Relaxed point defects in Cu8HfTa7O24 (P2)

Each is one defect in a periodic cell, named by the atoms that it adds and removes. Nearby atoms may have rearranged, and its site needn't be the most stable one. Unless it was free, the lattice is the bulk crystal's, which may come from another functional.

One O vacancy (Cu16Hf2O47Ta14), relaxed in r2SCAN:
79
Lattice="0.065 8.5981 -6.7341 -9.4972 0 -6.6925 18.9944 17.1962 13.3851" pbc="T T T"
Cu -7.363 8.749 -11.967
O -5.708 7.127 -9.221
O -3.828 11.531 -8.328
Cu -6.714 4.322 -8.066
Cu -2.018 8.546 -8.139
O -1.638 12.894 -6.861
Cu -0.008 9.986 -6.781
Cu -4.645 5.626 -6.694
O -3.002 8.501 -6.627
Cu -2.626 4.404 -5.313
O -1.065 10.107 -5.237
O -5.655 2.946 -5.101
O -0.817 7.301 -5.101
Ta -2.446 8.558 -4.912
Ta 2.4 12.962 -4.939
O 1.329 14.407 -4.186
O -3.494 7.17 -4.106
O 1.262 11.673 -4.106
O -3.538 4.28 -3.73
O 1.307 8.806 -3.602
Hf -0.074 10.368 -3.572
Ta -4.733 2.603 -3.384
Ta -0.016 6.91 -3.323
Ta 4.763 14.639 -3.34
Ta 4.826 19.769 -3.338
O -1.238 8.591 -3.005
O 3.576 12.949 -3.003
O -1.192 5.673 -2.651
O 3.497 10.061 -2.659
O -1.296 2.92 -2.597
O 3.567 15.863 -2.631
Ta 2.645 8.467 -2.002
Ta -2.343 4.257 -1.816
O 5.745 14.325 -1.657
O 0.948 7.388 -1.634
O 5.819 20.118 -1.619
Cu 2.747 13.006 -1.365
Cu 7.411 17.128 -1.437
Cu 8.627 19.178 -0.343
O 2.876 8.773 -0.247
O 7.935 21.794 -0.057
Cu 0.01 7.378 -0.025
Cu 4.774 11.645 0.003
Cu 4.852 14.28 -0.007
O 1.751 4.346 0.086
O 6.422 17.078 0.075
Cu 2.068 8.679 1.345
Cu 6.931 12.899 1.355
O 8.642 15.849 1.536
O 8.516 18.657 1.455
O 3.88 5.727 1.596
O 3.901 11.577 1.656
Ta 7.157 17.238 1.724
Ta 11.933 21.587 1.856
O 5.983 9.964 2.621
O 6.133 15.811 2.649
O 10.827 20.259 2.574
O 10.878 23.073 2.636
O 10.802 17.193 2.931
O 6.12 12.863 3
Ta 9.537 15.501 3.302
Hf 9.549 18.935 3.273
O 8.296 17.161 3.672
O 13.181 21.517 3.725
O 8.387 14.144 3.988
O 13.091 18.601 4.105
O 8.511 11.346 4.638
Ta 11.895 17.239 4.897
Ta 7.272 12.912 4.994
O 10.429 15.807 5.054
O 10.481 18.612 5.114
O 15.348 22.863 5.095
O 12.47 17.179 6.609
Cu 9.5 15.913 6.678
Cu 14.329 20.223 6.68
O 11.333 13.029 6.865
O 13.468 14.343 8.342
O 15.436 18.536 9.297
Ta 14.478 14.541 9.995
